Relaxed structures from a DFT study of one Ga atom on free-standing pristine monolayer h-BN

They can include metastable forms and reference structures, such as a clean host or a free molecule. Learned potentials proposed many of the starting structures, and made any amorphous part.

A slab (B36GaN36, net moment 1 μB), relaxed in r2SCAN+rVV10:
73
Lattice="14.9964 0 0 -7.4982 12.9873 0 0 0 14" pbc="T T F"
N 1.262 0.714 5.636
N 3.761 0.714 5.621
N 6.26 0.714 5.618
N 8.759 0.714 5.619
N 11.259 0.714 5.632
B 2.513 1.437 5.622
B 5.011 1.436 5.618
B 7.509 1.435 5.619
B 10.007 1.436 5.626
B 12.502 1.439 5.644
N 0.012 2.882 5.587
N 2.511 2.879 5.606
N 5.011 2.878 5.612
N 7.51 2.878 5.619
N 10.009 2.878 5.627
N 12.509 2.878 5.628
B -1.236 3.602 5.607
B 1.262 3.602 5.593
B 3.761 3.6 5.606
B 6.26 3.6 5.613
B 8.759 3.6 5.622
B 11.258 3.601 5.624
N -1.238 5.043 5.601
N 1.262 5.044 5.588
N 3.761 5.043 5.597
N 6.26 5.043 5.608
N 8.759 5.043 5.618
N 11.259 5.043 5.617
B -2.488 5.765 5.611
B 0.012 5.765 5.595
B 2.511 5.765 5.592
B 5.01 5.764 5.601
B 7.509 5.764 5.613
B 10.009 5.764 5.618
N -2.488 7.207 5.61
N 0.011 7.208 5.597
N 2.511 7.207 5.591
N 5.01 7.207 5.597
N 7.51 7.207 5.611
N 10.009 7.207 5.617
B -3.738 7.929 5.616
B -1.238 7.929 5.606
B 1.261 7.929 5.595
B 3.76 7.928 5.592
B 6.26 7.928 5.605
B 8.759 7.928 5.616
N -3.738 9.372 5.619
N -1.238 9.372 5.609
N 1.261 9.372 5.598
N 3.76 9.371 5.589
N 6.26 9.371 5.606
N 8.76 9.371 5.62
B -4.987 10.092 5.622
B -2.488 10.093 5.616
B 0.011 10.093 5.607
B 2.511 10.093 5.597
B 5.009 10.091 5.594
B 7.509 10.091 5.62
N -4.987 11.536 5.625
N -2.488 11.537 5.619
N 0.011 11.537 5.612
N 2.51 11.536 5.604
N 5.007 11.534 5.59
N 7.51 11.535 5.634
B -6.236 12.257 5.632
B -3.737 12.258 5.623
B -1.238 12.258 5.617
B 1.261 12.257 5.613
B 3.76 12.255 5.61
N 13.759 0.714 5.693
B 0.018 1.444 5.653
B 6.256 12.248 5.655
Ga 14.071 0.538 8.413

A slab (B36GaN36, net moment 1 μB), relaxed in r2SCAN+rVV10:
73
Lattice="14.9964 0 0 -7.4982 12.9873 0 0 0 14" pbc="T T F"
N 3.744 0.704 5.632
N 6.243 0.705 5.624
N 8.742 0.704 5.618
N 11.241 0.704 5.612
N 13.738 0.702 5.6
B 2.495 1.425 5.643
B 4.994 1.427 5.628
B 7.493 1.426 5.623
B 9.992 1.425 5.621
B 12.491 1.423 5.621
N 2.495 2.869 5.644
N 4.994 2.869 5.626
N 7.493 2.869 5.625
N 9.992 2.869 5.629
N 12.492 2.869 5.645
B 3.746 3.592 5.628
B 6.244 3.591 5.625
B 8.742 3.591 5.628
B 11.24 3.591 5.639
N -1.255 5.033 5.644
N 1.245 5.038 5.599
N 3.744 5.034 5.614
N 6.243 5.034 5.622
N 8.742 5.034 5.631
N 11.242 5.033 5.641
B -2.506 5.756 5.639
B -0.003 5.757 5.62
B 2.495 5.757 5.602
B 4.993 5.756 5.615
B 7.492 5.755 5.625
B 9.991 5.755 5.635
N -2.505 7.198 5.63
N -0.006 7.199 5.612
N 2.494 7.199 5.597
N 4.993 7.198 5.608
N 7.493 7.198 5.622
N 9.992 7.198 5.633
B -3.755 7.92 5.631
B -1.255 7.92 5.622
B 1.245 7.92 5.605
B 3.744 7.92 5.602
B 6.243 7.92 5.614
B 8.742 7.92 5.628
N -3.755 9.362 5.629
N -1.256 9.363 5.62
N 1.244 9.363 5.605
N 3.743 9.363 5.601
N 6.243 9.362 5.61
N 8.742 9.362 5.627
B -5.005 10.083 5.63
B -2.505 10.084 5.626
B -0.006 10.084 5.614
B 2.494 10.084 5.603
B 4.993 10.084 5.604
B 7.492 10.084 5.621
N -5.005 11.527 5.633
N -2.505 11.527 5.627
N -0.006 11.527 5.616
N 2.493 11.527 5.605
N 4.992 11.526 5.6
N 7.492 11.527 5.621
B -6.255 12.246 5.636
B -3.755 12.248 5.631
B -1.255 12.249 5.623
B 1.244 12.248 5.613
B 3.743 12.248 5.605
B 6.241 12.247 5.606
N 1.245 0.703 5.651
B -0.01 1.415 5.671
N -0.005 2.869 5.709
B -1.262 3.595 5.659
B 1.251 3.6 5.668
Ga 0.316 2.678 8.403

A slab (B36GaN36, net moment 1 μB), relaxed in r2SCAN+rVV10:
73
Lattice="14.9964 0 0 -7.4982 12.9873 0 0 0 14" pbc="T T F"
N 3.743 0.72 5.6
N 6.24 0.721 5.598
N 8.738 0.721 5.599
N 11.236 0.721 5.597
N 13.733 0.72 5.598
B 4.991 1.443 5.603
B 7.489 1.443 5.601
B 9.987 1.443 5.602
B 12.485 1.443 5.603
N -0.011 2.887 5.649
N 2.49 2.887 5.645
N 4.99 2.886 5.615
N 7.489 2.886 5.607
N 9.988 2.886 5.608
N 12.487 2.886 5.618
B -1.262 3.608 5.633
B 1.24 3.609 5.642
B 3.742 3.609 5.629
B 6.239 3.607 5.615
B 8.738 3.607 5.612
B 11.237 3.607 5.618
N -1.26 5.051 5.631
N 1.24 5.051 5.632
N 3.74 5.051 5.626
N 6.239 5.051 5.621
N 8.738 5.051 5.621
N 11.237 5.051 5.624
B -2.51 5.772 5.628
B -0.011 5.772 5.63
B 2.49 5.772 5.628
B 4.99 5.772 5.624
B 7.489 5.772 5.624
B 9.988 5.772 5.626
N -2.51 7.215 5.627
N -0.01 7.215 5.625
N 2.49 7.215 5.623
N 4.989 7.215 5.624
N 7.488 7.215 5.629
N 9.988 7.215 5.631
B -3.759 7.936 5.63
B -1.26 7.937 5.625
B 1.24 7.937 5.621
B 3.739 7.937 5.621
B 6.239 7.936 5.627
B 8.738 7.936 5.633
N -3.759 9.38 5.63
N -1.26 9.379 5.619
N 1.24 9.379 5.614
N 3.739 9.379 5.616
N 6.239 9.38 5.626
N 8.738 9.38 5.639
B -5.008 10.099 5.638
B -2.509 10.101 5.622
B -0.01 10.101 5.612
B 2.489 10.101 5.611
B 4.988 10.101 5.618
B 7.488 10.099 5.636
N -5.009 11.544 5.645
N -2.509 11.544 5.613
N -0.01 11.544 5.604
N 2.489 11.544 5.603
N 4.989 11.544 5.61
N 7.488 11.544 5.642
B -3.756 12.266 5.621
B -1.259 12.266 5.604
B 1.24 12.266 5.601
B 3.738 12.266 5.603
B 6.235 12.266 5.618
N 1.24 0.722 5.709
B -0.021 1.444 5.669
B 2.501 1.444 5.669
B -6.259 12.258 5.658
Ga 1.239 1.103 8.403

A slab (B36GaN36, net moment 1 μB), relaxed in r2SCAN+rVV10:
73
Lattice="14.9964 0 0 -7.4982 12.9873 0 0 0 14" pbc="T T F"
N 1.244 0.734 5.643
N 3.743 0.732 5.616
N 6.242 0.732 5.606
N 8.741 0.732 5.604
N 11.24 0.732 5.615
N 13.739 0.733 5.649
B -0.006 1.456 5.641
B 2.495 1.455 5.628
B 4.993 1.454 5.615
B 7.492 1.454 5.609
B 9.99 1.454 5.614
B 12.488 1.455 5.631
N -0.007 2.897 5.631
N 2.493 2.897 5.625
N 4.993 2.897 5.62
N 7.492 2.897 5.618
N 9.991 2.897 5.621
N 12.49 2.897 5.629
B -1.257 3.619 5.629
B 1.244 3.619 5.627
B 3.743 3.619 5.624
B 6.242 3.618 5.623
B 8.741 3.618 5.624
B 11.24 3.619 5.626
N -1.256 5.061 5.626
N 1.243 5.061 5.623
N 3.743 5.062 5.624
N 6.242 5.061 5.629
N 8.741 5.061 5.631
N 11.24 5.061 5.628
B -2.506 5.783 5.626
B -0.007 5.783 5.622
B 2.493 5.783 5.622
B 4.992 5.783 5.627
B 7.491 5.782 5.635
B 9.991 5.783 5.632
N -2.506 7.226 5.623
N -0.007 7.226 5.616
N 2.493 7.226 5.617
N 4.992 7.226 5.628
N 7.492 7.226 5.643
N 9.991 7.226 5.635
B -3.755 7.947 5.627
B -1.256 7.947 5.616
B 1.243 7.947 5.612
B 3.742 7.947 5.62
B 6.241 7.946 5.639
B 8.742 7.946 5.644
N -3.755 9.39 5.62
N -1.256 9.39 5.607
N 1.243 9.39 5.603
N 3.742 9.39 5.611
N 6.242 9.391 5.645
B -5.002 10.113 5.629
B -2.505 10.112 5.609
B -0.007 10.112 5.602
B 2.492 10.112 5.602
B 4.989 10.113 5.619
N -5.001 11.554 5.607
N -2.505 11.555 5.601
N -0.007 11.555 5.599
N 2.492 11.555 5.595
N 4.988 11.554 5.598
B -3.753 12.277 5.607
B -1.256 12.277 5.602
B 1.243 12.276 5.599
B 3.74 12.276 5.601
N 8.741 9.391 5.653
B 7.491 10.104 5.663
N 7.491 11.556 5.71
B -6.244 12.278 5.672
B 6.23 12.278 5.666
Ga 7.485 11.926 8.405
